Relaxed structures: Fm-3m Au(100) on I4/mmm Ca4Sb2O(001)

5 cells of Au(100) on 2 of Ca4Sb2O(001), with [031] along [1-10]; the film is strained by +1.8% and +1.8% in the plane and −3.3% along its normal. The learned potential PET-MAD placed the film on the substrate, for up to three pairs of terminations. DFT then relaxed up to 6 Å on each side of the interface, with the rest of the substrate held and the rest of the film rigid, and the same atoms of each slab alone.

The interface (Au30Ca24O6Sb12), relaxed in r2SCAN+rVV10:
72
Lattice="4.679 4.679 0 -4.679 4.679 0 0 0 48" pbc="T T F"
Ca 0 0 7.208
Ca 0 4.679 7.208
Sb 2.336 2.341 7.444
Sb 2.336 7.02 7.444
Ca 0.001 2.338 9.734
Ca -2.341 4.676 9.733
O 0 4.677 9.677
Ca 2.338 4.676 9.733
Ca 0.001 7.017 9.734
O 0 9.356 9.677
Sb -2.339 2.34 12.001
Sb 2.339 2.339 12.001
Ca 0 0 12.423
Ca 0 4.679 12.423
Ca -2.339 2.34 15.177
Ca 2.339 2.339 15.177
Sb 0 0 15.599
Sb 0 4.679 15.599
O -2.339 2.34 17.863
Ca 0 2.339 17.863
O 2.339 2.339 17.863
Ca -2.339 4.679 17.863
Ca 2.339 4.679 17.863
Ca 0 7.019 17.863
Sb 0 0 20.127
Sb 0 4.679 20.127
Ca -2.339 2.34 20.549
Ca 2.339 2.339 20.549
Ca 0 0 23.303
Ca 0 4.679 23.303
Sb -2.339 2.34 23.726
Sb 2.339 2.339 23.726
O 0 0 25.911
Ca 0.014 2.344 25.949
Ca -2.335 4.665 25.949
O 0 4.679 25.885
Ca 2.335 4.693 25.95
Ca -0.014 7.014 25.949
Sb -2.34 2.339 28.225
Sb 2.339 2.34 28.225
Ca 0 0 28.542
Ca -0.001 4.679 28.654
Au 0.919 2.671 30.72
Au -2.011 3.759 30.719
Au 2.006 5.599 30.72
Au -0.921 6.688 30.719
Au 4.676 4.68 31.265
Au -0.002 4.679 32.546
Au -0.939 2.013 32.867
Au 2.665 3.743 32.868
Au -2.669 5.614 32.867
Au 0.933 7.346 32.868
Au 0.919 2.809 34.833
Au -1.874 3.757 34.833
Au 4.676 4.679 34.79
Au 1.867 5.601 34.833
Au -0.925 6.55 34.833
Au -0.939 1.871 36.8
Au 2.804 3.743 36.8
Au -0.003 4.678 36.8
Au -2.811 5.614 36.8
Au 0.932 7.486 36.8
Au 0.93 2.801 38.807
Au -1.878 3.736 38.807
Au 4.673 4.672 38.807
Au 1.865 5.608 38.807
Au -0.942 6.544 38.807
Au -0.94 1.865 40.773
Au 2.803 3.737 40.773
Au -0.004 4.673 40.773
Au -2.812 5.609 40.773
Au 0.931 7.48 40.773

The strained slab of Fm-3m Au(100) alone (Au30), relaxed in r2SCAN+rVV10:
30
Lattice="4.679 4.679 0 -4.679 4.679 0 0 0 23.04" pbc="T T F"
Au 0.941 2.809 6.551
Au -1.864 3.742 6.551
Au 4.676 4.677 6.55
Au 1.875 5.612 6.55
Au -0.941 6.546 6.55
Au -0.938 1.871 8.52
Au 2.806 3.741 8.523
Au -0.003 4.68 8.52
Au -2.814 5.612 8.52
Au 0.932 7.484 8.514
Au 0.93 2.809 10.524
Au -1.878 3.744 10.522
Au 4.674 4.679 10.521
Au 1.865 5.617 10.521
Au -0.941 6.551 10.524
Au -0.943 1.873 12.517
Au 2.8 3.744 12.517
Au -0.008 4.68 12.517
Au -2.815 5.616 12.517
Au 0.928 7.487 12.517
Au 0.925 2.802 14.524
Au -1.882 3.738 14.524
Au 4.668 4.674 14.524
Au 1.861 5.61 14.524
Au -0.946 6.545 14.524
Au -0.944 1.867 16.49
Au 2.799 3.739 16.49
Au -0.009 4.674 16.49
Au -2.816 5.61 16.49
Au 0.927 7.482 16.49
